Relaxed structures from a DFT study of these cases:
- an O vacancy near the interface of amorphous Al2O3 on amorphous InGaZn4O7
- an O vacancy with added 2 H near the interface of amorphous Al2O3 on amorphous InGaZn4O7

They can include metastable forms and reference structures, such as a clean host or a free molecule. Learned potentials proposed many of the starting structures, and made any amorphous part.

A periodic cell (Al52Ga11H2In11O154Zn44, charge +2), relaxed in r2SCAN:
274
Lattice="11 0 0 0 11 0 0 0 25.5228" pbc="T T T"
Al 3.555 1.341 -0.002
Zn 3.484 4.432 0.027
O 5.516 4.002 0.148
Zn 0.509 1.376 0.207
O 8.475 7.631 0.259
Zn 10.464 7.895 0.311
Ga 6.623 0.507 0.441
Al 10.604 4.608 0.359
Zn 2.188 7 0.43
Zn 5.043 8.616 0.368
In 7.275 5.677 0.502
O 6.967 9.725 0.561
O 3.181 8.867 0.771
Zn 8.531 2.401 1.382
O 2.923 5.592 1.469
O 5.97 7.147 1.465
O 3.858 1.867 1.656
O 10.358 1.712 1.829
O 6.779 1.437 2.038
O 7.674 4.126 2.049
O 0.88 7.638 2.088
In 7.721 8.452 2.081
In 5.524 3.199 2.247
O 10.709 4.591 2.181
Zn 4.401 6.467 2.456
Zn 2.404 9.008 2.602
Zn 1.313 5.739 2.672
Zn 10.724 0.07 2.79
O 9.451 9.607 2.847
O 1.604 10.725 2.993
Ga 2.986 1.001 3.06
Zn 0.327 2.859 3.192
O 8.724 6.934 3.349
O 4.766 4.833 3.418
Zn 10.533 8.036 3.418
Zn 6.103 0.451 3.573
In 8.963 4.776 3.633
O 3.653 7.855 3.623
O 6.89 9.534 3.607
O 4.255 10.783 3.673
O 2.104 2.462 3.827
O 5.059 2.322 4.215
Zn 5.181 8.841 4.308
Ga 8.597 10.281 4.484
O 1.802 5.442 4.559
O 10.226 0.323 4.808
O 10.245 3.439 4.763
In 3.339 3.832 4.854
Zn 5.811 5.457 4.94
O 0.673 8.343 4.948
O 7.462 0.666 5.077
O 7.488 4.42 5.106
Zn 2.394 7.308 5.086
Ga 8.143 7.337 5.145
O 6.337 7.214 5.36
Zn 0.829 10.311 5.396
Zn 4.233 0.317 5.582
O 8.821 8.933 5.739
In 6.393 2.692 5.79
O 9.489 6.21 5.816
Zn 9.579 1.791 5.981
O 2.423 0.192 6.145
In 0.302 4.818 6.063
O 5.299 9.7 6.064
O 4.856 4.348 6.279
O 1.974 3.583 6.716
O 3.262 7.867 6.702
Zn 6.704 10.841 6.75
In 10.621 7.932 6.806
O 5.291 1.315 6.92
Zn 8.259 4.65 6.978
Zn 5.262 8.069 6.986
Zn 1.669 1.654 7.061
O 8.058 2.384 7.079
O 0.773 9.576 7.415
O 0.95 6.331 7.472
Zn 2.776 9.627 7.472
O 10.82 1.476 7.594
O 9.993 4.42 7.759
Zn 5.26 5.124 8.085
Zn 2.8 6.808 8.245
O 7.032 4.555 8.48
O 5.356 7.016 8.485
O 7.133 10.067 8.499
Zn 4.354 1.145 8.568
Ga 2.312 3.848 8.555
Zn 0.085 10.844 8.662
Zn 7.149 2.654 8.81
Zn 10.251 2.836 8.823
H 7.902 10.586 8.796
O 2.692 2.071 8.892
In 8.782 8.37 8.905
O 3.991 10.258 8.902
Zn 10.778 5.698 8.977
O 3.496 5.09 9.118
O 0.794 3.975 9.646
O 9.511 10.285 9.734
O 5.833 1.589 9.835
H 7.542 6.288 9.81
O 2.514 7.726 9.895
O 8.791 2.295 10.103
Zn 5.796 10.348 10.161
O 1.247 10.992 10.245
O 10.571 7.014 10.342
O 7.61 7.125 10.32
Zn 5.463 7.365 10.313
In 2.943 9.651 10.682
Ga 8.675 0.546 10.889
In 2.172 1.754 10.982
Ga 1.23 7.281 11.102
Zn 3.573 5.136 11.212
O 4.898 8.943 11.273
Ga 5.41 2.464 11.397
Ga 8.379 3.558 11.447
O 6.607 3.904 11.42
Zn 10.853 10.036 11.407
O 7.201 10.689 11.449
O 3.733 3.216 11.53
Zn 0.508 4.421 11.569
O 9.591 4.886 11.701
Zn 9.049 6.986 11.746
O 3.595 0.387 11.757
O 5.015 6.232 11.9
O 1.258 8.86 12.033
O 1.813 5.79 12.093
O 9.916 0.506 12.21
O 0.789 2.656 12.262
O 9.428 8.724 12.575
Zn 6.439 5.342 12.819
O 8.44 2.522 13
Zn 4.786 7.904 12.991
Zn 7.777 9.681 13.013
O 5.632 1.648 13.142
Ga 10.242 2.016 13.251
Al 4.153 0.529 13.405
O 8.046 6.282 13.531
Zn 0.035 8.619 13.668
Zn 9.697 5.345 13.776
O 3.053 7.554 13.867
Al 2.055 6.088 14.042
Zn 4.314 3.261 14.068
O 6.419 8.384 14.064
Ga 7.053 2.383 14.206
Zn 1.637 2.652 14.202
O 2.734 4.42 14.236
O 0.228 6.69 14.171
O 3.226 1.623 14.315
O 6.201 4.089 14.343
O 4.26 9.975 14.305
O 10.466 3.75 14.363
O 0.212 1.292 14.558
O 7.223 10.716 14.604
O 1.251 9.642 14.829
Al 7.605 7.339 14.942
Al 2.877 8.934 14.941
Al 5.819 9.795 15.245
Al 0.369 10.976 15.619
O 7.784 1.906 15.825
O 9.106 7.805 15.796
Al 8.132 0.198 16.017
O 4.326 5.705 15.991
O 1.8 6.03 15.95
Al 0.156 6.741 16.02
O 9.701 10.408 15.966
O 4.587 3.253 16.146
Al 10.735 3.767 16.096
Al 2.952 4.442 16.144
Al 5.885 4.803 16.06
O 6.805 6.402 16.168
O 1.472 3.257 16.251
O 5.32 0.168 16.541
O 10.097 5.42 16.549
O 3.191 8.428 16.587
O 6.417 8.921 16.674
O 7.372 4.184 16.993
Al 9.719 8.952 16.981
O 0.879 0.512 17.133
Al 4.818 1.79 17.105
O 0.332 8.207 17.058
O 9.828 2.88 17.248
Al 3.499 6.506 17.397
Al 1.588 1.999 17.539
Al 8.56 5.369 17.535
Al 7.927 2.561 17.562
O 7.717 0.025 17.749
Al 6.412 7.466 17.766
Al 1.921 8.665 17.827
O 3.262 1.539 17.924
O 3.037 4.743 17.915
Al 6.063 10.255 17.97
O 6.138 2.347 18.213
O 5.024 6.541 18.4
O 7.78 6.616 18.531
O 2.409 7.205 18.619
O 9.447 9.426 18.67
O 1.068 2.951 18.926
O 2.219 10.031 18.855
O 5.926 8.819 19.042
O 8.759 1.914 19.111
Al 10.177 3.078 19.105
O 9.159 4.587 19.09
O 5.062 0.138 19.315
Al 8.916 0.147 19.251
Al 3.302 0.361 19.252
Al 2.473 4.199 19.47
Al 5.703 3.104 19.728
O 3.898 3.106 20.077
O 6.428 4.699 20.052
O 1.095 5.303 20.062
Al 8.155 5.628 20.138
Al 5.16 5.937 20.055
O 0.696 8.414 20.144
Al 9.97 8.512 20.071
O 10.643 0.247 20.262
Al 1.983 6.971 20.322
Al 1.162 10.147 20.415
O 9.293 7.005 20.468
Al 4.986 8.659 20.54
O 3.535 5.586 20.613
O 7.725 10.798 20.567
Al 6.071 0.345 20.843
O 2.411 0.446 20.794
O 10.49 3.028 20.947
O 3.265 8.347 20.973
O 5.846 2.061 21.151
O 5.819 7.177 21.155
Al 0.533 4.361 21.413
Al 10.707 1.425 21.668
O 9.495 9.183 21.668
O 5.268 9.985 21.653
Al 4.165 2.614 21.817
O 2.152 3.755 22.03
O 8.359 5.527 22.012
O 1.786 6.648 22.133
Al 9 7.274 22.195
Al 8.356 10.464 22.243
O 0.919 10.07 22.362
O 9.206 1.098 22.532
Al 3.24 5.34 22.478
Al 2.299 0.324 22.591
Al 2.928 8.071 22.744
O 3.91 1.145 22.787
O 4.643 4.067 22.764
O 1.017 1.629 22.949
O 6.802 0.309 23.02
O 10.767 4.791 22.975
Al 5.917 7.232 23.024
O 7.602 7.903 23.018
O 4.165 6.828 23.131
Al 8.934 4.554 23.32
O 10.395 7.481 23.307
O 7.507 3.365 23.365
Al 10.571 9.311 23.351
Al 5.022 10.565 23.374
Al 7.869 1.653 23.532
O 3.222 9.836 23.484
Al 0.802 6.349 23.666
Al 1.597 3.283 23.769
Al 5.972 4.185 23.897
O 8.912 9.906 23.923
O 2.239 5.1 24.073
O 6.453 5.852 24.084
O 5.719 8.843 24.092
O 1.912 7.849 24.245
Al 7.645 8.845 24.56
O 3.003 2.766 24.739
Al 2.075 9.568 24.993
O 5.002 0.408 25.074
O 0.378 3.208 25.146
O 8.998 4.726 25.113
O 0.249 9.526 25.071
O 8.006 1.496 25.261
O 2.101 0.332 25.448
O 0.3 6.15 25.439

A periodic cell (Al52Ga11H2In11O154Zn44, charge +4), relaxed in HSE06:
274
Lattice="11 0 0 0 11 0 0 0 25.5228" pbc="T T T"
O 2.2 0.305 0.014
Al 3.635 1.337 0.006
Zn 0.57 1.32 0.121
O 5.607 3.973 0.101
Al 10.671 4.591 0.308
Zn 2.286 6.947 0.333
O 8.546 7.658 0.279
Zn 10.532 7.894 0.306
Zn 5.099 8.612 0.362
Ga 6.67 0.484 0.494
In 7.393 5.732 0.454
O 7.022 9.711 0.612
O 3.227 8.816 0.758
Zn 8.678 2.318 1.353
O 3.063 5.59 1.408
O 6.06 7.145 1.409
O 4.04 1.869 1.667
O 10.477 1.571 1.821
O 7.811 4.06 1.984
O 6.908 1.42 2.103
In 5.74 3.195 2.125
O 10.828 4.518 2.129
O 0.94 7.561 2.073
In 7.765 8.451 2.139
Zn 4.522 6.457 2.382
Zn 1.436 5.671 2.543
Zn 2.434 8.87 2.584
Zn 10.803 10.902 2.752
Ga 3.167 0.936 3.016
O 9.612 9.381 2.952
O 1.777 10.681 3.03
Zn 0.432 2.755 3.129
O 4.965 4.757 3.301
O 8.514 6.818 3.264
In 9.068 4.737 3.536
Zn 10.634 7.753 3.495
O 3.905 7.898 3.583
O 7.076 9.621 3.714
Zn 6.452 0.606 3.812
O 2.263 2.409 3.79
O 4.524 10.956 3.785
O 2.094 5.428 4.412
Zn 5.289 9.055 4.398
O 5.429 2.374 4.644
Ga 8.801 10.047 4.61
O 10.316 3.364 4.683
In 3.544 3.794 4.663
O 10.43 0.146 4.794
Zn 5.832 5.664 4.803
O 1.106 8.454 4.775
O 10.187 6.322 5.043
Zn 2.728 7.277 5.017
Zn 1.264 10.421 5.08
O 7.683 4.928 5.177
Ga 8.24 6.936 5.166
O 7.843 0.498 5.372
O 6.426 7.351 5.432
Zn 4.521 0.711 5.653
In 0.512 4.841 5.695
O 9.018 8.579 5.84
Zn 9.562 1.627 5.878
O 4.754 4.632 6.128
O 2.666 0.316 6.164
In 6.58 3.278 6.226
O 5.191 9.828 6.255
In 10.971 8.015 6.467
O 1.873 3.601 6.678
O 3.385 7.756 6.768
Zn 6.774 10.813 6.897
Zn 1.646 1.669 6.965
Zn 5.425 8.033 7.043
H 8.673 5.204 7.128
O 8.394 2.644 7.219
H 8.117 8.942 7.235
O 5.696 1.472 7.293
Zn 3.077 9.669 7.327
O 0.746 6.261 7.365
O 10.848 1.418 7.538
O 0.987 9.463 7.484
O 8.796 5.942 7.744
Zn 4.695 5.088 8.015
O 7.552 9.293 7.963
Zn 2.484 6.898 8.212
O 6.392 4.166 8.302
Zn 9.873 2.745 8.529
Ga 1.933 3.869 8.52
Zn 4.278 1.221 8.623
O 5.473 6.845 8.551
Zn 0.23 10.804 8.59
Zn 6.965 2.392 8.793
Zn 10.441 5.885 8.809
O 2.596 2.191 8.935
Zn 7.184 5.861 8.852
O 3.97 10.335 8.989
O 3.082 5.142 9.12
O 0.209 4.079 9.276
O 9.662 10.429 9.731
In 8.454 8.784 9.831
O 2.325 7.733 9.89
O 5.726 1.493 10.079
O 8.602 2.301 10.104
O 10.304 7.24 10.169
O 1.275 0.057 10.282
O 7.475 7.084 10.407
Zn 5.408 7.358 10.406
Zn 5.436 10.562 10.599
In 2.817 9.606 10.655
Ga 8.618 0.571 10.8
In 2.22 1.757 11.043
Ga 0.957 7.342 11.024
O 7.327 10.273 11.078
Zn 3.36 5.202 11.239
O 4.727 8.893 11.34
O 6.532 3.993 11.406
Zn 0.32 4.384 11.352
Ga 5.332 2.584 11.494
O 3.646 3.277 11.533
Ga 8.277 3.569 11.468
Zn 10.902 10.282 11.48
O 9.472 4.917 11.676
O 3.64 0.332 11.763
Zn 8.843 6.852 11.834
O 4.86 6.205 11.941
O 1.541 5.804 11.96
O 1.106 8.886 11.997
O 0.636 2.651 12.083
O 9.662 0.497 12.276
O 9.29 8.662 12.484
Zn 6.317 5.372 12.868
O 8.375 2.609 13.039
Zn 7.738 9.65 13.047
O 5.631 1.614 13.143
Zn 4.658 7.862 13.062
Ga 10.168 2.035 13.236
Al 4.121 0.53 13.442
O 7.956 6.234 13.614
Zn 10.906 8.611 13.625
Zn 9.614 5.293 13.853
O 2.894 7.545 13.85
Al 1.878 6.095 14.028
O 0.082 6.702 14.131
O 6.332 8.357 14.079
O 3.153 1.693 14.186
Zn 1.542 2.704 14.186
Zn 4.23 3.311 14.172
O 2.631 4.461 14.185
Ga 6.988 2.413 14.25
O 4.175 9.977 14.349
O 0.242 1.211 14.389
O 10.472 3.707 14.365
O 6.106 4.09 14.356
O 7.157 10.69 14.577
O 1.147 9.603 14.808
Al 7.527 7.342 15.001
Al 2.769 8.91 14.955
Al 5.752 9.777 15.27
Al 0.315 10.982 15.567
O 7.745 1.884 15.823
O 9.076 7.813 15.795
O 1.616 5.989 15.891
O 9.646 10.418 15.934
Al 8.057 0.174 16.013
O 4.238 5.709 15.984
Al 0.007 6.779 15.993
Al 10.714 3.792 16.115
Al 2.811 4.527 16.136
Al 5.809 4.793 16.108
O 4.571 3.245 16.181
O 1.44 3.252 16.237
O 6.719 6.394 16.199
O 9.991 5.415 16.495
O 5.317 0.163 16.552
O 3.123 8.393 16.584
O 6.438 8.916 16.67
O 7.331 4.165 16.988
Al 9.685 8.982 16.986
O 0.855 0.54 17.053
O 0.279 8.201 17.066
Al 4.819 1.788 17.15
O 9.799 2.897 17.244
Al 3.524 6.514 17.45
Al 1.583 1.99 17.528
Al 7.918 2.545 17.57
Al 8.522 5.325 17.56
O 7.707 0.023 17.754
Al 6.412 7.459 17.788
Al 1.867 8.641 17.849
O 3.249 1.52 17.927
O 2.977 4.775 17.897
Al 6.066 10.252 17.99
O 6.141 2.34 18.238
O 5.04 6.504 18.413
O 7.782 6.602 18.53
O 2.415 7.205 18.636
O 9.444 9.442 18.675
O 2.187 10.04 18.83
O 1.062 2.951 18.903
O 5.908 8.803 19.03
O 8.77 1.905 19.106
Al 10.179 3.069 19.115
O 9.161 4.578 19.1
Al 3.303 0.335 19.246
O 5.065 0.125 19.32
Al 8.923 0.147 19.266
Al 2.478 4.193 19.455
Al 5.715 3.113 19.748
O 3.909 3.13 20.062
O 6.451 4.702 20.074
O 1.129 5.282 20.083
Al 5.19 5.939 20.085
O 0.707 8.408 20.126
Al 9.981 8.524 20.07
Al 8.176 5.634 20.152
O 10.657 0.238 20.265
Al 2.008 6.96 20.336
Al 1.172 10.139 20.418
O 9.283 7.029 20.462
O 3.562 5.599 20.624
Al 5.001 8.666 20.552
O 7.734 10.796 20.573
O 2.431 0.433 20.787
Al 6.084 0.354 20.863
O 10.528 3.005 20.953
O 3.281 8.356 20.969
O 5.833 2.065 21.157
O 5.848 7.192 21.164
Al 0.587 4.321 21.421
Al 10.741 1.401 21.678
O 9.524 9.186 21.674
O 5.285 9.988 21.661
Al 4.147 2.632 21.818
O 2.212 3.717 22.04
O 8.411 5.531 22.011
O 1.824 6.641 22.133
Al 9.03 7.283 22.197
Al 8.382 10.461 22.247
O 0.953 10.062 22.351
O 9.242 1.085 22.542
Al 3.284 5.352 22.481
Al 2.341 0.309 22.579
Al 2.958 8.082 22.735
O 3.929 1.154 22.797
O 4.681 4.074 22.77
O 6.831 0.315 23.002
O 1.054 1.602 22.967
O 10.824 4.78 22.968
Al 5.956 7.252 23.032
O 7.643 7.906 23.038
O 4.2 6.85 23.139
Al 8.998 4.543 23.295
O 10.429 7.483 23.303
O 7.579 3.358 23.352
Al 10.61 9.312 23.35
Al 5.067 10.57 23.382
Al 7.903 1.641 23.535
O 3.258 9.843 23.491
Al 0.83 6.347 23.641
Al 1.646 3.267 23.775
Al 6.05 4.189 23.859
O 8.951 9.912 23.93
O 2.291 5.093 24.067
O 6.493 5.859 24.076
O 5.776 8.865 24.101
O 1.929 7.865 24.217
Al 7.701 8.846 24.581
O 3.02 2.747 24.782
Al 2.132 9.564 24.998
O 5.074 0.406 25.087
O 0.398 3.168 25.116
O 9.064 4.744 25.082
O 0.304 9.554 25.071
O 8.019 1.478 25.266
O 0.364 6.138 25.42
Zn 3.606 4.418 25.486

A periodic cell (Al52Ga11H2In11O154Zn44, charge +4), relaxed in HSE06:
274
Lattice="11 0 0 0 11 0 0 0 25.5228" pbc="T T T"
O 2.168 0.251 0.029
Al 3.608 1.274 0.014
Zn 0.542 1.296 0.09
O 5.56 3.916 0.145
Zn 3.58 4.307 0.058
Zn 2.396 6.784 0.105
Al 10.625 4.573 0.271
O 8.524 7.594 0.323
Zn 10.543 7.871 0.354
Zn 5.108 8.608 0.38
Ga 6.655 0.423 0.474
In 7.316 5.65 0.456
O 6.983 9.639 0.615
O 3.219 8.735 0.711
Zn 8.616 2.272 1.324
O 2.962 5.568 1.414
O 6.047 7.082 1.492
O 3.981 1.795 1.68
O 10.442 1.583 1.8
O 7.721 4.02 1.951
O 6.894 1.341 2.071
O 10.755 4.504 2.089
O 0.835 7.621 2.089
In 7.748 8.37 2.159
In 5.674 3.104 2.283
Zn 4.421 6.448 2.382
Zn 1.3 5.741 2.493
Zn 2.392 8.841 2.488
Zn 10.734 10.954 2.776
O 9.5 9.461 2.913
Ga 3.088 0.898 3.024
Zn 0.386 2.792 3.102
O 1.708 10.613 3.062
O 4.729 4.727 3.276
In 8.978 4.627 3.486
O 8.849 6.792 3.454
Zn 10.574 7.909 3.493
O 3.762 7.867 3.603
O 6.966 9.515 3.684
Zn 6.396 0.551 3.788
O 2.182 2.368 3.792
O 4.425 10.916 3.838
O 5.543 2.36 4.414
O 1.793 5.472 4.449
Zn 5.206 8.977 4.385
Ga 8.705 9.998 4.599
O 10.269 3.399 4.652
In 3.275 3.876 4.688
Zn 5.707 5.565 4.726
O 10.379 0.101 4.822
O 7.508 4.798 4.976
O 0.858 8.35 4.96
Zn 2.568 7.275 5.052
Zn 1.187 10.34 5.078
O 7.762 0.426 5.321
Ga 8.16 6.812 5.258
O 6.361 7.232 5.379
Zn 4.416 0.656 5.637
O 8.893 8.573 5.814
Zn 9.52 1.505 5.936
In 0.312 4.799 5.864
O 4.632 4.569 6.049
In 6.549 3.178 6.121
O 9.659 6.097 6.104
O 2.553 0.146 6.24
O 5.2 9.698 6.261
O 1.854 3.567 6.642
In 10.731 7.863 6.649
O 3.369 7.742 6.761
Zn 6.727 10.805 6.885
Zn 1.663 1.622 7.048
Zn 5.493 7.887 7.029
O 5.522 1.399 7.088
O 8.292 2.439 7.153
H 8.102 8.995 7.215
Zn 3.433 9.65 7.315
O 0.755 6.169 7.531
O 10.822 1.516 7.565
O 0.544 9.362 7.808
Zn 4.723 5.046 7.916
O 7.565 9.338 7.972
O 6.3 4.009 8.135
Zn 2.525 6.806 8.197
Zn 9.763 2.919 8.52
Ga 2.014 3.873 8.504
O 5.628 6.73 8.542
H 1.071 8.872 8.5
Zn 4.347 1.274 8.632
Zn 0.093 0.039 8.757
Zn 7.085 2.373 8.771
O 2.668 2.188 8.921
Zn 10.389 5.7 8.976
O 4.043 10.373 9.009
O 3.181 5.161 9.074
Zn 7.182 5.553 9.056
O 8.825 4.617 9.299
O 0.399 3.969 9.353
O 2.041 8.098 9.514
In 8.476 8.786 9.823
O 9.65 10.443 9.893
O 5.807 1.508 10.013
O 10.24 7.347 10.015
O 8.626 2.185 10.121
O 1.273 0.146 10.361
Zn 5.504 7.345 10.399
O 7.492 7.112 10.469
Zn 5.462 10.553 10.614
In 2.824 9.675 10.66
Ga 0.916 7.432 10.824
Ga 8.578 0.571 10.952
In 2.294 1.826 11.081
Ga 8.482 3.802 11.13
Zn 3.431 5.24 11.213
O 7.312 10.231 11.166
O 6.661 4.101 11.27
O 4.672 8.836 11.281
Ga 5.493 2.665 11.407
Zn 0.459 4.409 11.361
O 3.778 3.325 11.526
O 1.627 5.907 11.559
Zn 10.91 10.309 11.596
O 3.751 0.359 11.701
O 9.675 5.04 11.846
Zn 8.891 6.886 11.858
O 1.16 8.872 11.945
O 4.932 6.204 11.956
O 0.706 2.687 12.151
O 9.635 0.479 12.425
O 9.405 8.636 12.57
Zn 6.45 5.383 12.82
O 8.437 2.781 12.875
Zn 4.718 7.866 13.042
O 5.736 1.681 13.063
Zn 7.833 9.626 13.094
Ga 10.159 2.11 13.242
Al 4.232 0.607 13.376
Zn 0.057 8.52 13.632
O 8.02 6.249 13.661
Zn 9.725 5.331 13.858
O 2.997 7.607 13.938
O 3.181 1.77 14.008
Zn 4.252 3.39 14.026
Ga 7.112 2.507 14.136
O 6.359 8.356 14.091
Zn 1.541 2.731 14.197
O 6.118 4.119 14.326
O 2.63 4.506 14.265
O 0.291 6.667 14.302
O 4.24 10.068 14.301
O 0.221 1.278 14.433
O 10.486 3.722 14.44
Al 2.098 6.184 14.409
O 7.179 10.684 14.574
O 1.197 9.673 14.748
Al 2.837 9.053 14.949
Al 7.553 7.343 15.025
Al 5.782 9.784 15.262
Al 0.314 10.996 15.544
O 7.783 1.92 15.748
O 9.084 7.78 15.862
O 9.654 10.417 15.919
Al 8.085 0.209 15.974
O 4.256 5.648 16.021
O 4.517 3.192 16.121
Al 5.858 4.801 16.072
Al 0.101 6.762 16.14
Al 10.73 3.757 16.169
Al 2.967 4.326 16.236
O 1.792 6.072 16.186
O 6.704 6.406 16.203
O 1.467 3.227 16.29
O 5.318 0.157 16.547
O 10.082 5.399 16.611
O 3.159 8.559 16.576
O 6.447 8.922 16.678
O 7.364 4.163 16.96
Al 9.693 8.997 16.984
O 0.867 0.492 17.054
Al 4.801 1.763 17.128
O 0.308 8.263 17.082
O 9.804 2.85 17.278
Al 3.43 6.415 17.46
Al 1.558 1.946 17.573
Al 7.913 2.522 17.55
Al 8.539 5.324 17.58
O 7.711 0.075 17.722
Al 6.371 7.453 17.785
Al 1.917 8.697 17.825
O 3.243 1.507 17.938
O 3.058 4.663 17.988
Al 6.074 10.253 17.977
O 6.117 2.357 18.198
O 4.976 6.532 18.421
O 7.731 6.571 18.541
O 2.383 7.221 18.621
O 9.418 9.443 18.675
O 2.187 10.048 18.876
O 1.04 2.901 18.955
O 5.911 8.809 19.034
O 8.725 1.909 19.136
Al 10.148 3.05 19.147
O 9.136 4.562 19.123
O 5.072 0.134 19.322
Al 8.908 0.15 19.265
Al 3.307 0.345 19.279
Al 2.472 4.138 19.54
Al 5.699 3.075 19.737
O 3.894 3.041 20.118
O 6.402 4.673 20.059
O 1.09 5.268 20.062
Al 8.124 5.619 20.147
Al 5.144 5.911 20.066
Al 9.949 8.513 20.069
O 0.673 8.4 20.157
O 10.64 0.238 20.271
Al 1.951 6.951 20.315
Al 1.15 10.132 20.428
O 9.253 7.01 20.454
Al 4.979 8.63 20.534
O 3.531 5.535 20.63
O 7.727 10.768 20.568
O 2.417 0.425 20.815
Al 6.082 0.312 20.866
O 10.482 3.001 20.987
O 3.257 8.313 20.955
O 5.871 2.034 21.157
O 5.809 7.154 21.162
Al 0.52 4.348 21.423
O 5.258 9.95 21.649
Al 10.722 1.39 21.692
O 9.485 9.162 21.676
Al 4.218 2.557 21.838
O 8.344 5.513 21.997
O 2.122 3.747 22.052
O 1.781 6.602 22.12
Al 8.989 7.262 22.186
Al 8.361 10.439 22.249
O 0.917 10.052 22.363
O 9.219 1.06 22.55
Al 3.237 5.31 22.482
Al 2.322 0.283 22.593
Al 2.921 8.052 22.707
O 3.931 1.109 22.817
O 4.634 4.018 22.792
O 6.801 0.28 22.986
O 1.041 1.578 22.983
O 10.749 4.809 22.964
Al 5.914 7.211 23.031
O 4.152 6.817 23.141
O 7.61 7.841 23.062
Al 8.928 4.531 23.284
O 10.377 7.47 23.297
O 7.519 3.333 23.36
Al 10.574 9.289 23.357
Al 5.042 10.517 23.377
Al 7.864 1.618 23.516
O 3.229 9.808 23.482
Al 0.751 6.334 23.614
Al 1.63 3.239 23.773
Al 5.985 4.141 23.898
O 8.91 9.873 23.935
O 2.283 5.079 24.103
O 6.42 5.817 24.094
O 5.743 8.821 24.095
O 1.868 7.855 24.171
Al 7.684 8.786 24.592
O 2.982 2.688 24.794
Al 2.096 9.519 24.984
O 5.045 0.34 25.092
O 0.363 3.151 25.089
O 9.012 4.716 25.069
O 0.269 9.53 25.073
O 7.994 1.422 25.237
O 0.339 6.12 25.411
